Relaxed surfaces of As3GaO6 (Cmc21)

Miller indices refer to the conventional cell with roughly a = 8.5 Å, b = 13.4 Å, c = 5.4 Å. A slab's termination, or an adsorbate's site, needn't be the most stable one. Unless it was free, the lattice is the bulk crystal's, which may come from another functional.

A (010) slab (12 As, 4 Ga and 24 O atoms), relaxed in r2SCAN:
40
Lattice="5.3439 0 0 0 8.7276 0 0 0 25.4379" pbc="T T F"
O 1.657 1.35 6.971
O 1.657 7.378 6.971
O 1.982 4.364 7.174
As 2.621 0 7.721
As 0.896 2.778 7.704
As 0.896 5.95 7.704
Ga 2.837 4.364 8.94
O 1.823 2.846 9.209
O 1.823 5.881 9.209
O 1.876 0 9.325
O 4.542 4.364 9.467
O 4.501 1.515 9.585
O 4.501 7.212 9.585
Ga 0.171 0 9.86
As 3.56 1.59 11.082
As 5.312 4.364 11.062
As 3.56 7.138 11.082
O 4.661 0 11.631
O 4.334 3.015 11.82
O 4.334 5.713 11.82
O 1.662 3.015 13.618
O 1.662 5.713 13.618
O 1.989 0 13.807
As 0.888 1.59 14.356
As 2.64 4.364 14.376
As 0.888 7.138 14.356
Ga 2.843 0 15.578
O 1.829 1.515 15.853
O 1.829 7.212 15.853
O 1.87 4.364 15.971
O 4.548 0 16.113
O 4.494 2.846 16.229
O 4.494 5.881 16.229
Ga 0.165 4.364 16.497
As 5.293 0 17.716
As 3.568 2.778 17.734
As 3.568 5.95 17.734
O 4.654 4.364 18.264
O 4.329 1.35 18.467
O 4.329 7.378 18.467
